Relaxed structures from a DFT study of interstitial Zn at the 30° Shockley partial in Si (Fd-3m)

They can include metastable forms and reference structures, such as a clean host or a free molecule. Learned potentials proposed many of the starting structures, and made any amorphous part.

The defect in the dipole's cell (Si576Zn), relaxed in r2SCAN:
577
Lattice="20.5541 -18.8822 0.9265 19.5229 18.8822 -0.7957 0 0 15.3992" pbc="T T T"
Si 11.992 9.033 -0.317
Si 27.567 9.821 -0.267
Si 16.499 5.888 -0.15
Si 25.382 6.669 -0.172
Si 25.362 9.018 -0.182
Si 14.233 9.812 -0.2
Si 14.26 12.179 -0.179
Si 16.549 3.532 -0.084
Si 23.225 3.529 -0.068
Si 23.172 5.881 -0.122
Si 18.724 6.667 -0.121
Si 18.707 9.023 -0.137
Si 20.93 9.806 -0.132
Si 20.941 12.163 -0.104
Si 23.16 12.949 -0.13
Si 16.504 12.951 -0.112
Si 23.196 15.305 -0.065
Si 21.017 2.74 -0.044
Si 16.565 15.31 -0.039
Si 18.808 16.105 -0.013
Si 12.378 -0.411 0.14
Si 18.916 -0.398 0.081
Si 14.549 0.39 0.068
Si 21.122 0.386 0.06
Si 12.421 -2.779 0.266
Si 25.746 -2.749 0.262
Si 28.087 -6.659 0.408
Si 10.287 -6.037 0.436
Si 10.284 -3.728 0.437
Si 30.322 -5.835 0.51
Si 30.329 -3.445 0.458
Si 8.047 -6.728 0.554
Si 5.879 -2.77 0.67
Si 32.594 -2.701 0.827
Si 5.958 -0.39 0.846
Si 3.796 0.411 0.938
Si 39.579 -0.411 1.076
Si 37.395 0.394 1.134
Si 4.066 2.766 1.163
Si 6.334 3.532 1.244
Si 32.826 -0.355 1.259
Si 6.377 5.896 1.32
Si 33.115 3.6 1.433
Si 33.132 5.941 1.482
Si 8.626 6.65 1.52
Si 28.682 6.749 1.636
Si 28.679 9.079 1.645
Si 10.876 9.843 1.582
Si 9.187 -0.624 1.717
Si 10.95 2.695 1.681
Si 30.9 2.881 1.65
Si 13.136 5.881 1.682
Si 26.495 5.904 1.75
Si 15.359 9.029 1.737
Si 13.173 3.518 1.763
Si 26.533 3.55 1.807
Si 19.84 5.881 1.813
Si 15.368 6.667 1.76
Si 22.057 6.665 1.803
Si 22.036 9.017 1.79
Si 17.592 9.807 1.786
Si 24.252 9.8 1.753
Si 24.253 12.149 1.777
Si 17.612 12.165 1.814
Si 19.841 12.95 1.831
Si 17.677 2.745 1.864
Si 24.336 2.748 1.865
Si 19.893 3.527 1.87
Si 19.895 15.307 1.902
Si 22.119 16.106 1.885
Si 15.594 -0.399 2.041
Si 22.246 -0.402 1.993
Si 28.828 -0.378 1.958
Si 11.247 0.369 2.037
Si 17.799 0.392 2.002
Si 24.44 0.393 1.97
Si 17.975 -16.118 2.102
Si 20.197 -15.319 2.082
Si 20.173 -3.537 2.116
Si 15.724 -2.753 2.129
Si 22.388 -2.754 2.124
Si 20.242 -12.962 2.154
Si 15.82 -12.16 2.208
Si 22.471 -12.178 2.17
Si 15.82 -9.81 2.232
Si 22.486 -9.818 2.199
Si 18.035 -9.027 2.195
Si 24.718 -9.039 2.247
Si 18.012 -6.674 2.182
Si 24.706 -6.678 2.226
Si 13.57 -5.904 2.244
Si 20.229 -5.891 2.173
Si 13.526 -3.551 2.193
Si 26.897 -3.526 2.226
Si 26.937 -5.889 2.305
Si 9.17 -2.884 2.329
Si 29.122 -2.704 2.31
Si 30.892 0.62 2.264
Si 29.201 -9.849 2.405
Si 11.385 -9.061 2.353
Si 11.374 -6.724 2.373
Si 31.451 -6.657 2.467
Si 6.941 -5.952 2.498
Si 6.961 -3.615 2.545
Si 33.7 -5.898 2.66
Si 33.746 -3.53 2.731
Si 7.257 0.365 2.699
Si 36.019 -2.774 2.818
Si 2.74 -0.408 2.86
Si 0.558 0.399 2.911
Si 36.305 -0.422 3.039
Si 34.137 0.374 3.114
Si 7.477 2.707 3.152
Si 34.201 2.756 3.307
Si 32.027 6.716 3.426
Si 9.748 3.434 3.538
Si 29.791 3.722 3.545
Si 9.752 5.826 3.479
Si 11.993 9.03 3.534
Si 29.785 6.032 3.551
Si 11.988 6.65 3.58
Si 14.232 9.812 3.648
Si 27.57 9.834 3.59
Si 14.317 2.738 3.73
Si 27.652 2.771 3.723
Si 16.494 5.885 3.703
Si 23.173 5.887 3.729
Si 18.721 6.665 3.732
Si 25.382 6.68 3.68
Si 18.707 9.023 3.715
Si 25.363 9.03 3.67
Si 20.931 9.807 3.72
Si 14.257 12.18 3.668
Si 20.946 12.164 3.747
Si 16.5 12.95 3.74
Si 23.169 12.95 3.72
Si 21.016 2.743 3.806
Si 16.543 3.527 3.77
Si 23.221 3.534 3.783
Si 16.558 15.309 3.814
Si 23.218 15.308 3.783
Si 18.797 16.104 3.839
Si 18.938 -0.397 3.924
Si 25.52 -0.397 3.923
Si 21.135 0.39 3.907
Si 27.696 0.403 3.854
Si 21.286 -16.114 3.998
Si 16.884 -15.316 4.046
Si 23.524 -15.319 4.024
Si 19.051 -2.75 4.03
Si 12.227 -0.427 4.048
Si 14.44 0.388 3.95
Si 16.917 -12.96 4.114
Si 23.578 -12.96 4.098
Si 19.137 -12.173 4.087
Si 19.144 -9.816 4.117
Si 21.368 -9.033 4.121
Si 21.348 -6.677 4.106
Si 16.9 -5.892 4.108
Si 23.573 -5.897 4.135
Si 16.845 -3.54 4.055
Si 23.52 -3.541 4.071
Si 12.416 -2.773 4.124
Si 25.74 -2.745 4.112
Si 25.82 -12.185 4.163
Si 12.507 -9.834 4.247
Si 25.844 -9.818 4.185
Si 14.712 -9.029 4.167
Si 14.691 -6.68 4.158
Si 28.083 -9.038 4.302
Si 28.091 -6.658 4.255
Si 10.244 -5.911 4.295
Si 10.226 -3.551 4.301
Si 30.345 -3.45 4.293
Si 8.04 -6.709 4.41
Si 30.331 -5.839 4.353
Si 5.921 -2.794 4.517
Si 6.137 -0.431 4.641
Si 32.632 -2.733 4.654
Si 30.933 0.621 4.728
Si 3.93 0.391 4.752
Si 39.526 -0.411 4.947
Si 32.993 -0.401 5.004
Si 37.345 0.395 5.003
Si 4.085 2.756 5.006
Si 6.348 3.521 5.079
Si 6.385 5.889 5.162
Si 33.137 3.612 5.251
Si 33.14 5.95 5.326
Si 30.933 2.877 5.372
Si 8.631 6.647 5.365
Si 10.875 9.842 5.431
Si 10.922 2.682 5.547
Si 13.126 5.871 5.536
Si 28.681 6.751 5.497
Si 28.68 9.079 5.502
Si 13.158 3.503 5.618
Si 26.532 3.55 5.643
Si 26.493 5.904 5.598
Si 15.36 6.663 5.611
Si 15.355 9.027 5.587
Si 22.036 9.016 5.642
Si 17.589 9.806 5.636
Si 24.251 9.798 5.608
Si 24.25 12.146 5.635
Si 28.986 -0.353 5.706
Si 17.682 2.746 5.714
Si 24.335 2.748 5.712
Si 19.897 3.528 5.722
Si 19.843 5.882 5.664
Si 22.059 6.664 5.656
Si 17.611 12.165 5.663
Si 19.841 12.952 5.68
Si 19.896 15.31 5.748
Si 22.124 16.108 5.728
Si 17.823 0.394 5.833
Si 24.417 0.394 5.829
Si 20.189 -15.317 5.936
Si 15.629 -0.4 5.851
Si 22.228 -0.403 5.854
Si 17.964 -16.117 5.953
Si 20.238 -12.96 6.005
Si 22.467 -12.172 6.022
Si 22.487 -9.813 6.05
Si 18.037 -9.025 6.046
Si 18.011 -6.673 6.036
Si 20.228 -5.891 6.025
Si 13.533 -3.555 6.043
Si 20.17 -3.537 5.968
Si 15.729 -2.753 5.972
Si 22.385 -2.755 5.975
Si 11.091 0.349 5.988
Si 15.826 -12.154 6.052
Si 15.822 -9.806 6.082
Si 24.72 -9.032 6.098
Si 24.714 -6.669 6.074
Si 13.575 -5.907 6.087
Si 26.917 -3.508 6.069
Si 29.154 -2.686 6.14
Si 11.386 -9.065 6.175
Si 11.378 -6.729 6.173
Si 26.948 -5.876 6.15
Si 29.201 -9.852 6.253
Si 31.448 -6.658 6.317
Si 9.145 -2.874 6.309
Si 6.936 -5.958 6.364
Si 6.944 -3.622 6.431
Si 33.698 -5.907 6.513
Si 33.744 -3.544 6.586
Si 36.007 -2.773 6.671
Si 2.777 -0.404 6.664
Si 0.582 0.397 6.731
Si 7.097 0.395 6.652
Si 36.219 -0.412 6.904
Si 9.145 -0.622 6.963
Si 34.038 0.41 6.964
Si 7.45 2.726 7.023
Si 34.174 2.774 7.152
Si 29.826 3.614 7.334
Si 9.746 5.832 7.333
Si 32.026 6.721 7.269
Si 9.733 3.444 7.394
Si 29.811 5.952 7.372
Si 11.983 6.653 7.431
Si 11.991 9.033 7.385
Si 27.571 9.815 7.449
Si 25.385 6.669 7.533
Si 25.363 9.018 7.522
Si 14.232 9.813 7.501
Si 14.257 12.181 7.523
Si 27.794 0.414 7.615
Si 14.329 2.737 7.577
Si 27.658 2.769 7.553
Si 16.548 3.533 7.618
Si 23.228 3.528 7.637
Si 16.498 5.89 7.552
Si 23.174 5.881 7.582
Si 18.724 6.668 7.581
Si 18.706 9.024 7.565
Si 20.929 9.807 7.571
Si 20.94 12.163 7.598
Si 23.159 12.949 7.573
Si 16.5 12.954 7.589
Si 23.196 15.305 7.637
Si 25.595 -0.393 7.723
Si 21.02 2.74 7.659
Si 16.558 15.314 7.664
Si 18.801 16.107 7.688
Si 21.287 -16.116 7.843
Si 12.379 -0.411 7.842
Si 18.917 -0.397 7.788
Si 14.549 0.39 7.77
Si 21.124 0.386 7.772
Si 16.87 -15.317 7.896
Si 23.528 -15.324 7.865
Si 23.58 -12.964 7.942
Si 19.133 -12.173 7.938
Si 16.839 -3.537 7.907
Si 23.528 -3.536 7.916
Si 19.047 -2.75 7.883
Si 16.912 -12.96 7.963
Si 25.823 -12.192 8.007
Si 19.145 -9.816 7.967
Si 25.844 -9.823 8.033
Si 14.707 -9.031 8.017
Si 21.369 -9.032 7.971
Si 14.682 -6.682 8.01
Si 21.352 -6.675 7.955
Si 16.892 -5.89 7.96
Si 23.578 -5.893 7.983
Si 12.422 -2.779 7.968
Si 25.751 -2.742 7.952
Si 12.494 -9.816 8.096
Si 28.089 -6.659 8.104
Si 10.288 -6.037 8.139
Si 10.284 -3.729 8.138
Si 30.335 -3.447 8.14
Si 28.083 -9.04 8.15
Si 30.326 -5.837 8.203
Si 8.05 -6.733 8.263
Si 5.879 -2.77 8.374
Si 32.615 -2.741 8.505
Si 5.958 -0.39 8.549
Si 3.795 0.411 8.641
Si 39.54 -0.407 8.781
Si 37.341 0.393 8.838
Si 32.918 -0.405 8.851
Si 4.066 2.766 8.864
Si 6.334 3.532 8.944
Si 6.377 5.897 9.02
Si 33.117 3.607 9.111
Si 33.134 5.945 9.173
Si 8.626 6.651 9.22
Si 30.896 2.91 9.26
Si 28.712 6.692 9.337
Si 28.693 9.038 9.349
Si 10.874 9.846 9.283
Si 9.188 -0.624 9.418
Si 30.913 0.607 9.406
Si 10.95 2.696 9.382
Si 13.135 5.882 9.382
Si 26.508 5.891 9.447
Si 15.356 9.032 9.439
Si 13.173 3.518 9.463
Si 26.556 3.538 9.494
Si 19.842 5.88 9.514
Si 15.366 6.67 9.461
Si 22.059 6.663 9.506
Si 22.037 9.016 9.491
Si 17.589 9.809 9.486
Si 24.253 9.798 9.455
Si 24.254 12.147 9.479
Si 17.608 12.168 9.515
Si 19.837 12.953 9.532
Si 28.836 -0.388 9.578
Si 17.678 2.744 9.565
Si 24.356 2.742 9.561
Si 19.896 3.526 9.572
Si 19.889 15.31 9.603
Si 22.115 16.107 9.585
Si 15.595 -0.4 9.743
Si 22.282 -0.4 9.691
Si 11.247 0.369 9.738
Si 17.799 0.391 9.706
Si 24.493 0.389 9.661
Si 17.955 -16.119 9.8
Si 20.184 -15.322 9.783
Si 20.178 -3.535 9.816
Si 15.724 -2.754 9.83
Si 22.395 -2.753 9.822
Si 20.236 -12.964 9.854
Si 15.821 -12.158 9.903
Si 22.467 -12.179 9.87
Si 15.821 -9.81 9.931
Si 22.485 -9.819 9.899
Si 18.036 -9.026 9.894
Si 24.718 -9.039 9.946
Si 18.014 -6.673 9.882
Si 24.708 -6.676 9.924
Si 13.569 -5.908 9.945
Si 20.232 -5.89 9.872
Si 13.526 -3.554 9.894
Si 26.902 -3.523 9.917
Si 26.94 -5.887 10.001
Si 9.171 -2.884 10.029
Si 29.13 -2.706 9.992
Si 29.199 -9.848 10.105
Si 11.388 -9.07 10.053
Si 11.375 -6.731 10.074
Si 31.446 -6.652 10.169
Si 6.942 -5.955 10.202
Si 6.962 -3.616 10.247
Si 33.696 -5.9 10.366
Si 33.74 -3.534 10.44
Si 7.26 0.367 10.398
Si 36.007 -2.769 10.523
Si 2.727 -0.407 10.558
Si 0.541 0.399 10.609
Si 36.231 -0.409 10.76
Si 34.036 0.386 10.817
Si 7.478 2.708 10.852
Si 34.162 2.762 11.008
Si 32.031 6.701 11.127
Si 9.748 3.436 11.237
Si 9.752 5.827 11.179
Si 11.992 9.034 11.235
Si 29.835 3.609 11.259
Si 29.813 5.948 11.266
Si 11.987 6.652 11.28
Si 27.579 9.814 11.287
Si 14.317 2.737 11.43
Si 27.663 2.757 11.422
Si 16.494 5.885 11.402
Si 23.181 5.881 11.427
Si 18.72 6.665 11.43
Si 25.392 6.67 11.377
Si 18.706 9.023 11.413
Si 25.368 9.021 11.368
Si 14.23 9.817 11.352
Si 20.93 9.807 11.418
Si 14.252 12.187 11.377
Si 20.946 12.164 11.445
Si 16.496 12.955 11.441
Si 23.168 12.951 11.419
Si 27.788 0.398 11.545
Si 21.026 2.74 11.504
Si 16.543 3.527 11.469
Si 23.235 3.527 11.48
Si 16.549 15.314 11.518
Si 23.217 15.309 11.481
Si 18.79 16.107 11.54
Si 18.952 -0.397 11.621
Si 25.588 -0.4 11.623
Si 21.155 0.387 11.602
Si 21.277 -16.115 11.697
Si 16.861 -15.324 11.748
Si 23.519 -15.32 11.723
Si 19.054 -2.751 11.729
Si 12.226 -0.428 11.748
Si 14.438 0.387 11.65
Zn 30.959 0.657 11.71
Si 16.907 -12.965 11.814
Si 23.575 -12.961 11.797
Si 19.129 -12.177 11.787
Si 19.141 -9.819 11.816
Si 21.366 -9.034 11.82
Si 21.349 -6.677 11.805
Si 16.9 -5.895 11.807
Si 23.576 -5.897 11.834
Si 16.846 -3.541 11.754
Si 23.527 -3.539 11.769
Si 12.415 -2.774 11.824
Si 25.751 -2.749 11.811
Si 25.818 -12.186 11.862
Si 12.506 -9.846 11.947
Si 25.842 -9.818 11.885
Si 14.71 -9.036 11.867
Si 14.69 -6.685 11.858
Si 28.082 -9.037 12.002
Si 28.087 -6.656 11.956
Si 10.245 -5.916 11.994
Si 10.226 -3.555 12.001
Si 30.327 -3.438 12.001
Si 8.045 -6.723 12.108
Si 30.323 -5.831 12.056
Si 5.92 -2.791 12.214
Si 6.136 -0.429 12.336
Si 32.612 -2.742 12.37
Si 3.929 0.393 12.445
Si 39.506 -0.407 12.645
Si 37.317 0.396 12.709
Si 4.085 2.757 12.703
Si 32.941 -0.42 12.79
Si 6.347 3.522 12.777
Si 6.385 5.89 12.861
Si 33.129 3.604 12.981
Si 33.134 5.944 13.035
Si 8.631 6.649 13.065
Si 10.874 9.848 13.131
Si 10.922 2.682 13.246
Si 30.936 2.837 13.214
Si 13.126 5.871 13.235
Si 28.698 6.714 13.199
Si 28.687 9.053 13.198
Si 13.158 3.503 13.317
Si 26.543 3.54 13.347
Si 26.501 5.893 13.298
Si 15.36 6.662 13.31
Si 22.061 6.662 13.35
Si 15.355 9.026 13.286
Si 22.037 9.015 13.338
Si 17.589 9.806 13.334
Si 24.252 9.796 13.302
Si 24.25 12.145 13.331
Si 17.683 2.745 13.41
Si 24.344 2.743 13.413
Si 19.899 3.527 13.417
Si 19.844 5.881 13.36
Si 17.611 12.165 13.36
Si 19.842 12.952 13.377
Si 19.897 15.31 13.444
Si 22.125 16.108 13.424
Si 15.63 -0.401 13.547
Si 22.253 -0.403 13.55
Si 28.952 -0.35 13.52
Si 17.826 0.392 13.526
Si 24.454 0.389 13.527
Si 20.18 -15.319 13.634
Si 17.951 -16.118 13.654
Si 20.234 -12.962 13.705
Si 22.463 -12.174 13.721
Si 22.484 -9.815 13.749
Si 18.035 -9.028 13.746
Si 18.011 -6.675 13.735
Si 20.228 -5.892 13.724
Si 13.533 -3.557 13.741
Si 20.173 -3.537 13.667
Si 15.729 -2.755 13.671
Si 22.39 -2.756 13.673
Si 11.09 0.35 13.687
Si 15.822 -12.161 13.758
Si 15.82 -9.811 13.784
Si 24.718 -9.035 13.798
Si 24.71 -6.672 13.775
Si 13.574 -5.91 13.786
Si 26.909 -3.515 13.773
Si 11.387 -9.072 13.875
Si 11.378 -6.734 13.873
Si 26.943 -5.881 13.854
Si 29.139 -2.692 13.864
Si 29.201 -9.849 13.953
Si 31.445 -6.65 14.021
Si 9.144 -2.874 14.006
Si 6.936 -5.958 14.055
Si 6.944 -3.621 14.125
Si 31.076 0.585 14.077
Si 33.693 -5.893 14.223
Si 33.733 -3.523 14.309
Si 7.096 0.396 14.349
Si 36.004 -2.765 14.38
Si 2.782 -0.404 14.355
Si 0.589 0.398 14.419
Si 36.229 -0.408 14.636
Si 9.144 -0.621 14.661
Si 7.45 2.726 14.721
Si 34.034 0.4 14.751
Si 34.175 2.772 14.877
Si 9.746 5.833 15.032
Si 32.023 6.72 14.981
Si 9.733 3.444 15.093
Si 29.802 3.624 15.131
Si 29.803 5.963 15.114
Si 11.984 6.653 15.13
Si 14.329 2.737 15.275
Si 27.637 2.766 15.28
Si 27.755 0.412 15.395
Si 21.289 -16.116 15.538
Si 25.569 -0.4 15.467
Si 16.872 -15.321 15.607
Si 23.53 -15.323 15.561
Si 23.581 -12.963 15.64
Si 19.132 -12.175 15.64
Si 16.839 -3.537 15.606
Si 23.523 -3.54 15.619
Si 19.047 -2.751 15.58
Si 16.911 -12.963 15.668
Si 25.823 -12.192 15.706
Si 19.143 -9.818 15.667
Si 25.844 -9.823 15.732
Si 14.706 -9.032 15.718
Si 21.367 -9.034 15.671
Si 14.681 -6.683 15.71
Si 21.35 -6.677 15.655
Si 16.892 -5.891 15.659
Si 23.575 -5.897 15.684
Si 12.492 -9.817 15.799
Si 28.082 -9.039 15.851
